Relaxed structures: I-42d CuBS2(101) on P2/c MgWO4(110)

3 cells of CuBS2(101) on 2 of MgWO4(110), with [13-1] along [1-11]; the film is strained by −1.8% and −4.7% in the plane and +2.5% along its normal. The learned potential PET-MAD placed the film on the substrate, for up to three pairs of terminations. DFT then relaxed up to 6 Å on each side of the interface, with the rest of the substrate held and the rest of the film rigid, and the same atoms of each slab alone.

The interface (B30Cu30Mg24O96S60W24), relaxed in r2SCAN+rVV10:
264
Lattice="4.872 7.3233 0 -4.9433 7.3233 0 0 0 60.48" pbc="T T F"
O 0.696 4.562 7.726
O 0.66 11.885 7.726
O -2.021 3.343 8.964
O -2.056 10.666 8.964
W 1.377 4.323 9.259
W 1.342 11.646 9.259
O -2.844 6.041 9.615
O 2.064 6.041 9.615
O 0.525 2.422 9.667
O 0.489 9.745 9.667
Mg -3.466 8.003 9.825
Mg 1.441 8.003 9.825
O -0.195 4.629 10.443
O -0.231 11.952 10.443
O -1.678 8.4 10.479
O 3.229 8.4 10.479
W -1.065 2.811 10.76
W -1.1 10.135 10.76
Mg -1.224 6.301 10.853
Mg 3.684 6.301 10.853
O 2.331 3.688 11.366
O 2.296 11.011 11.366
O -4.357 7.303 11.479
O 0.55 7.302 11.479
O -0.347 2.617 12.408
O -0.382 9.94 12.408
O -2.089 6.275 12.627
O 2.819 6.275 12.627
Mg 1.321 3.545 13.108
W -3.636 7.258 13.13
W 1.272 7.258 13.13
Mg 1.285 10.868 13.108
O -2.878 8.861 13.316
O 2.029 8.861 13.316
O 0.365 5.347 13.372
O 0.33 12.671 13.372
O -1.909 4.041 14.204
O -0.272 7.57 14.167
O 4.636 7.57 14.167
O -1.945 11.364 14.204
Mg -1.156 2.055 14.381
W -1.173 5.661 14.427
W 3.734 5.661 14.427
Mg -1.191 9.378 14.381
O -2.726 6.636 14.937
O 2.182 6.636 14.937
O 0.544 2.985 15.074
O 0.509 10.309 15.074
O -0.437 5.57 16.06
O -0.473 12.893 16.06
O -2.111 9.243 16.197
O 2.797 9.243 16.197
W 1.28 2.894 16.707
W 1.245 10.218 16.707
Mg -3.645 6.501 16.753
Mg 1.262 6.501 16.753
O -2.891 4.515 16.93
O 2.016 4.515 16.93
O 0.379 0.985 16.967
O 0.343 8.309 16.967
O -0.272 3.209 17.761
O -1.945 7.003 17.799
O 2.963 7.003 17.799
O -0.308 10.533 17.761
Mg -1.191 5.018 17.975
W -1.209 8.624 18.021
W 3.699 8.624 18.021
Mg -1.227 12.341 17.975
O -2.761 9.598 18.531
O 2.146 9.598 18.531
O 0.509 5.948 18.668
O 0.473 13.271 18.668
O -0.437 1.209 19.654
O -0.473 8.533 19.654
O -2.111 4.882 19.791
O 2.797 4.882 19.791
Mg 1.263 2.14 20.347
W -3.663 5.857 20.302
W 1.245 5.857 20.302
Mg 1.227 9.463 20.347
O -2.927 7.477 20.524
O 1.981 7.477 20.524
O 0.343 3.948 20.561
O 0.308 11.271 20.561
O -0.308 6.172 21.356
O -1.981 9.966 21.393
O 2.927 9.966 21.393
O -0.343 13.495 21.356
W -1.209 4.263 21.615
Mg -1.227 7.98 21.57
Mg 3.681 7.98 21.57
W -1.245 11.586 21.615
O -2.761 5.238 22.126
O 2.146 5.237 22.126
O 0.509 1.587 22.263
O 0.473 8.911 22.263
O -0.473 4.172 23.248
O -0.509 11.495 23.248
O -2.146 7.845 23.385
O 2.761 7.845 23.385
Mg 1.227 5.102 23.942
W -3.699 8.819 23.896
W 1.209 8.819 23.896
Mg 1.191 12.426 23.942
O 1.981 3.117 24.118
O 1.945 10.44 24.118
O -4.6 6.91 24.155
O 0.308 6.91 24.155
O -0.291 1.806 24.969
O -1.988 5.616 24.998
O 2.914 5.612 25.023
O -0.331 9.128 24.971
Mg -1.242 3.609 25.178
W -1.238 7.222 25.2
W 3.679 7.218 25.217
Mg -1.284 10.931 25.222
O -2.782 8.213 25.703
O 2.126 8.204 25.692
O 0.431 4.554 25.92
O 0.403 11.887 25.88
O -2.22 3.485 26.935
O -0.555 7.147 26.878
O 4.369 7.161 26.883
O -2.284 10.8 27.038
Mg 1.18 8.158 27.4
Mg -3.661 8.135 27.459
W 1.107 11.706 27.528
W 1.114 4.396 27.569
O 0.187 9.88 27.747
O 0.294 2.526 27.84
O -3.154 6.091 27.837
O 1.717 6.101 27.839
Mg -1.419 6.491 28.632
O 2.795 8.46 28.595
O -0.467 12.101 28.595
O -0.441 4.731 28.664
Mg 3.452 6.509 28.681
O -2.032 8.479 28.71
W -1.336 2.788 28.9
W -1.348 10.196 28.943
O 2.027 11.075 29.275
O 2.126 3.933 29.444
O -0.41 10.041 30.385
O -0.643 2.469 30.468
Cu 1.945 4.841 31.283
S 2.8 6.893 31.615
Cu 0.905 10.59 31.604
Cu 0.138 0.712 31.718
S -2.725 9.021 31.829
S -2.383 4.681 31.863
Cu -0.968 3.011 32.428
Cu -0.844 12.555 32.483
Cu -1.06 7.837 32.622
S 0.849 8.86 33.145
S 0.881 4.04 33.157
S -4.095 6.461 33.395
B 2.292 7.627 33.442
B -2.782 9.943 33.483
B -2.646 5.245 33.615
S 3.767 8.695 34.03
S -1.169 10.966 33.97
S -1.103 6.237 34.134
B 0.436 5.246 34.616
B 0.389 10.057 34.627
B -4.561 7.673 34.743
S 1.866 6.459 34.905
S -3.151 8.888 35.021
S 1.774 11.308 34.986
Cu -1.498 12.39 35.712
Cu -1.44 2.74 35.8
Cu -1.478 7.626 35.814
S 0.089 4.295 36.302
S 0.047 9.152 36.316
S -0.031 14.03 36.362
Cu 1.609 2.733 36.834
Cu -3.31 5.174 36.834
Cu 1.585 7.615 36.834
S -1.696 6.458 37.69
S 3.2 8.899 37.69
S -1.719 11.34 37.69
B -0.27 5.235 37.99
B 4.625 7.676 37.99
B -0.294 10.117 37.99
S 1.237 6.232 38.556
S -3.683 8.673 38.556
S 1.213 11.114 38.556
B 2.754 5.232 39.113
B -2.165 7.673 39.113
B 2.731 10.114 39.113
S -0.727 4.02 39.411
S 4.169 6.461 39.411
S -0.751 8.903 39.411
Cu 0.892 2.74 40.27
Cu 0.868 7.623 40.27
Cu 0.844 12.505 40.27
S 2.401 4.298 40.785
S -2.519 6.739 40.785
S 2.377 9.181 40.785
Cu -1.018 5.174 41.297
Cu 3.877 7.615 41.297
Cu -1.042 10.056 41.297
S 0.62 1.576 42.153
S 0.596 6.458 42.153
S 0.573 11.34 42.153
B 2.022 5.235 42.453
B -2.898 7.676 42.453
B 1.998 10.117 42.453
S -1.367 3.791 43.019
S 3.529 6.232 43.019
S -1.39 8.673 43.019
B 0.151 2.79 43.576
B 0.127 7.673 43.576
B 0.103 12.555 43.576
S 1.565 4.02 43.874
S -3.355 6.462 43.874
S 1.541 8.903 43.874
Cu -1.736 5.181 44.734
Cu 3.16 7.623 44.734
Cu -1.759 10.064 44.734
S -0.203 1.857 45.248
S -0.227 6.739 45.248
S -0.251 11.622 45.248
Cu 1.274 5.174 45.76
Cu -3.646 7.615 45.76
Cu 1.25 10.056 45.76
S -2.008 4.017 46.616
S 2.888 6.458 46.616
S -2.031 8.899 46.616
B -0.582 2.794 46.916
B -0.606 7.676 46.916
B -0.63 12.558 46.916
S 0.925 3.791 47.482
S -3.994 6.232 47.482
S 0.902 8.673 47.482
B -2.461 5.23 48.031
B 2.435 7.671 48.031
B -2.485 10.113 48.031
S -1.019 1.566 48.324
S -1.042 6.448 48.324
S -1.066 11.331 48.324
Cu 0.599 5.2 49.227
Cu -4.321 7.641 49.227
Cu 0.575 10.082 49.227
S -2.763 4.307 49.697
S 2.132 6.748 49.697
S -2.787 9.19 49.697
Cu -1.322 2.686 50.229
Cu -1.346 7.568 50.229
Cu -1.37 12.451 50.229
S 0.328 3.935 51.055
S 0.304 8.817 51.055
S 0.28 13.699 51.055
B -3.05 5.233 51.397
B 1.845 7.674 51.397
B -3.074 10.115 51.397
B 0.057 0.607 51.944
B 0.033 5.489 51.944
B 0.009 10.371 51.944
S -1.617 6.263 52.079
S 3.279 8.704 52.079
S -1.641 11.145 52.079
S 1.385 6.419 52.743
S -3.534 8.86 52.743
S 1.362 11.301 52.743
